Relaxed structures: I-42d CuInTe2(001) on Fm-3m LaP(100)

1 cell of CuInTe2(001) on 2 of LaP(100), with [100] along [001]; the film is strained by −2.6% and −2.6% in the plane and +3.5% along its normal. The learned potential PET-MAD placed the film on the substrate, for up to three pairs of terminations. DFT then relaxed up to 6 Å on each side of the interface, with the rest of the substrate held and the rest of the film rigid, and the same atoms of each slab alone.

The interface (8 Cu, 8 In, 16 La, 16 P and 16 Te atoms), relaxed in r2SCAN+rVV10:
64
Lattice="4.2778 4.2778 0 -4.2778 4.2778 0 0 0 61.44" pbc="T T F"
P -0.001 0.009 6.595
La -2.137 2.151 6.646
La 2.141 2.151 6.646
P -0.001 4.287 6.595
La 0.003 0.008 9.589
P 2.133 2.144 9.557
La 0.003 4.286 9.589
P 2.133 6.421 9.557
P 0 0 12.569
La -2.139 2.139 12.569
La 2.139 2.139 12.569
P 0 4.278 12.569
La 0 0 15.594
P -2.139 2.139 15.594
P 2.139 2.139 15.594
La 0 4.278 15.594
P 0 0 18.619
La -2.139 2.139 18.619
La 2.139 2.139 18.619
P 0 4.278 18.619
La 0 0 21.644
P -2.139 2.139 21.644
P 2.139 2.139 21.644
La 0 4.278 21.644
La 2.133 2.136 24.574
P -0.022 4.262 24.694
La 2.131 6.403 24.665
P 0.009 8.541 24.689
P 2.126 2.137 27.354
La -4.264 4.264 27.707
La -0.037 4.257 27.706
P 2.121 6.306 27.664
Te 2.154 2.818 29.717
In -2.28 2.435 30.403
Cu -2.199 4.896 30.993
Te -0.168 1.013 32.107
Te 0.084 5.006 32.099
Cu -0.077 2.971 33.721
In -0.14 7.271 33.708
Te -2.094 2.917 35.326
Te 1.879 3.218 35.322
In -2.246 5.208 36.927
Cu 2.032 5.205 36.929
Te -0.257 0.78 38.533
Te 0.042 5.363 38.533
In -0.106 3.072 40.136
Cu -0.109 7.35 40.137
Te 2.183 2.917 41.743
Te -2.399 3.218 41.74
Cu -2.245 5.205 43.347
In 2.032 5.208 43.344
Te 0.042 1.085 44.951
Te -0.257 5.058 44.95
Cu -0.109 3.072 46.554
In -0.106 7.35 46.554
Te -2.094 2.917 48.161
Te 1.879 3.218 48.157
In -2.216 5.237 49.744
Cu 2.038 5.181 49.782
Te -0.212 0.72 51.367
Te 0.044 5.342 51.403
In -0.781 3.063 52.793
Cu 0.598 7.396 52.892
Te -2.318 2.876 54.939

The strained slab of I-42d CuInTe2(001) alone (8 Cu, 8 In and 16 Te atoms), relaxed in r2SCAN+rVV10:
32
Lattice="4.2778 4.2778 0 -4.2778 4.2778 0 0 0 40.32" pbc="T T F"
Te 1.86 2.913 6.98
In 1.989 4.507 9.076
Cu -2.247 5.849 9.053
Te -0.019 1.043 10.516
Te -0.344 5.058 10.55
Cu -0.165 3.036 12.132
In -0.116 7.335 12.162
Te -2.127 2.867 13.747
Te 1.846 3.168 13.743
In -2.279 5.157 15.348
Cu 1.999 5.154 15.35
Te -0.29 0.73 16.954
Te 0.009 5.312 16.954
In -0.139 3.022 18.557
Cu -0.142 7.299 18.558
Te 2.15 2.867 20.164
Te -2.432 3.168 20.16
Cu -2.278 5.154 21.767
In 1.999 5.157 21.765
Te 0.009 1.034 23.372
Te -0.29 5.007 23.371
Cu -0.142 3.022 24.975
In -0.139 7.299 24.975
Te -2.127 2.867 26.582
Te 1.846 3.168 26.578
Cu 2.005 5.131 28.202
In -2.249 5.186 28.165
Te -0.245 0.669 29.788
Te 0.011 5.292 29.824
In -0.815 3.012 31.214
Cu 0.565 7.345 31.313
Te -2.351 2.825 33.36
